Relaxed structures from a DFT study of the aqueous cleavage of the Si-O bond of Si(OSiH3)2(CH3)-OSiH3 (a cluster model of a low-k organosilicate) by HO2⁻ (keeping its O-O bond); 3 further explicit waters

They can include metastable forms and fragments. Learned potentials proposed many of the starting structures.

The reactants' complex (1 C, 19 H, 8 O and 4 Si atoms, charge -1, singlet), relaxed in B3LYP-D4 in a continuum of water:
32
pbc="F F F"
C 2.949 0.578 1.337
Si 1.355 0.29 0.47
O 0.856 1.612 -0.358
Si 0.431 3.196 -0.133
O 1.452 -0.942 -0.599
Si 2.155 -1.424 -2.017
O 0.151 -0.086 1.521
Si -0.119 -0.99 2.886
O -2.419 0.59 0.311
O -2.489 -0.397 -0.768
O -0.886 0.585 -2.611
O -1.105 -2.562 -0.14
O -4.999 -1.142 -0.811
H 2.86 1.419 2.043
H 3.252 -0.318 1.902
H 3.745 0.815 0.613
H -0.364 3.618 -1.306
H 1.656 4.023 -0.026
H -0.369 3.33 1.107
H 2.397 -0.249 -2.885
H 1.238 -2.376 -2.68
H 3.443 -2.093 -1.715
H 0.584 -2.29 2.777
H -1.577 -1.193 3.009
H 0.392 -0.249 4.063
H -1.559 0.393 0.732
H -1.518 0.206 -1.921
H -0.175 0.973 -2.077
H -1.648 -1.742 -0.345
H -0.191 -2.244 -0.206
H -4.036 -0.832 -0.806
H -5.463 -0.501 -1.368

The products' complex (1 C, 19 H, 8 O and 4 Si atoms, charge -1, singlet), relaxed in B3LYP-D4 in a continuum of water:
32
pbc="F F F"
C 0.853 1.626 2.858
Si 0.577 0.116 1.854
O 1.281 -1.206 2.5
Si 2.077 -2.614 2.182
O -1.007 -0.19 1.645
Si -2.165 -1.31 1.304
O -0.762 -0.017 -2.01
Si -1.813 -1.014 -2.726
O 1.292 0.423 0.365
O 1.123 -0.737 -0.5
O 0.689 1.66 -3.46
O 1.346 2.878 -1.042
O -1.546 2.27 -0.793
H 1.929 1.832 2.967
H 0.372 2.497 2.386
H 0.421 1.492 3.862
H 2.475 -3.201 3.483
H 1.186 -3.556 1.464
H 3.285 -2.348 1.366
H -2.935 -1.59 2.54
H -1.541 -2.562 0.816
H -3.072 -0.76 0.274
H -1.821 -2.377 -2.114
H -3.217 -0.507 -2.653
H -1.512 -1.205 -4.179
H 0.335 -0.444 -1.118
H 0.135 0.985 -2.964
H 1.411 1.153 -3.858
H 1.203 2.535 -1.955
H 1.409 2.061 -0.507
H -1.331 1.401 -1.225
H -0.675 2.708 -0.762

An intermediate (1 C, 19 H, 8 O and 4 Si atoms, charge -1, singlet), relaxed in B3LYP-D4 in a continuum of water:
32
pbc="F F F"
C 0.718 1.187 -1.542
Si -0.385 0.412 -0.234
O 0.762 0.824 1.081
Si 0.63 1.96 2.248
O -1.591 1.336 0.459
Si -3.2 1.606 0.498
O -0.394 -1.202 0.277
Si 0.024 -1.919 1.696
O -1.456 -0.142 -1.642
O -2.549 -1.008 -1.223
O 0.179 -1.833 -3.005
O 3.196 -0.228 0.459
O 2.49 -2.26 -1.406
H 1.649 0.609 -1.635
H 1 2.2 -1.213
H 0.257 1.256 -2.537
H -0.451 1.67 3.225
H 0.401 3.32 1.692
H 1.918 1.985 2.994
H -3.418 2.858 1.267
H -3.78 1.789 -0.856
H -3.916 0.506 1.191
H -0.513 -3.303 1.64
H -0.584 -1.232 2.863
H 1.489 -1.999 1.891
H -2.082 -1.601 -0.598
H -0.282 -2.684 -3.047
H -0.455 -1.221 -2.547
H 3.672 0.465 -0.021
H 2.338 0.193 0.722
H 2.658 -1.512 -0.794
H 1.675 -2.032 -1.904
